Relaxed structures: I4mm BaSrTi2O6(100) [perovskite (110)] on Pnma YScO3(100)

1 cell of BaSrTi2O6(100) on 1 of YScO3(100), with [010] along [001]; the film is strained by −0.5% and −2.9% in the plane and +1.1% along its normal. The learned potential PET-MAD placed the film on the substrate, for up to three pairs of terminations. DFT then relaxed up to 6 Å on each side of the interface, with the rest of the substrate held and the rest of the film rigid, and the same atoms of each slab alone.

The strained slab of I4mm BaSrTi2O6(100) [perovskite (110)] alone (7 Ba, 42 O, 7 Sr and 14 Ti atoms), relaxed in r2SCAN+rVV10:
70
Lattice="5.4169 0 0 0 7.8883 0 0 0 33.6" pbc="T T F"
O 1.234 0.132 7.246
O 4.291 3.814 7.244
Ba 0.053 5.915 8.135
O 2.765 5.922 8.261
Ti 2.534 0.007 8.412
Sr 0.057 1.971 8.409
O 2.756 1.978 8.415
Ti 2.992 3.93 8.411
O 4.291 0.013 9.597
O 1.238 3.962 9.601
O 3.981 4.031 9.924
O 1.545 7.809 9.927
O 0.055 2 11.125
Ti 0.099 3.908 11.145
Ti 0.004 7.814 11.144
Ba 2.765 1.956 11.188
O 0.043 5.934 11.168
Sr 2.753 5.888 11.19
O 4.081 0.003 12.517
O 1.444 3.978 12.508
O 1.368 0.039 12.622
O 4.143 3.938 12.618
Sr 0.049 1.924 13.974
O 2.759 2.006 13.974
Ti 2.758 3.871 13.974
Ba 0.048 5.886 13.974
O 2.754 5.952 13.973
Ti 2.757 7.817 13.974
O 1.397 0.021 15.379
O 4.112 0.017 15.381
O 1.405 3.963 15.386
O 4.106 3.967 15.387
Ba 2.757 1.942 16.793
O 0.046 2.007 16.792
Ti 0.049 3.873 16.794
Sr 2.757 5.869 16.793
O 0.05 5.95 16.793
Ti 0.049 7.815 16.794
O 1.397 0.023 18.206
O 4.114 0.019 18.206
O 1.404 3.961 18.2
O 4.106 3.965 18.198
Sr 0.049 1.924 19.612
O 2.759 2.006 19.613
Ti 2.758 3.871 19.613
Ba 0.048 5.886 19.612
O 2.754 5.952 19.611
Ti 2.757 7.817 19.613
O 1.397 0.021 21.017
O 4.112 0.017 21.019
O 1.405 3.963 21.025
O 4.106 3.967 21.025
Ba 2.745 1.95 22.394
Ti 5.411 3.907 22.445
O 0.063 5.94 22.415
Sr 2.763 5.878 22.395
Ti 0.093 7.803 22.446
O 0.037 2.006 22.461
O 1.508 4.021 23.689
O 3.986 7.808 23.681
O 1.234 0.019 23.986
O 4.256 3.981 23.969
Ti 2.98 0.005 25.174
Sr 0.029 1.973 25.178
O 2.768 1.988 25.173
Ti 2.513 3.922 25.18
O 2.74 5.926 25.338
Ba 0.042 5.916 25.486
O 4.265 0.133 26.363
O 1.223 3.812 26.366
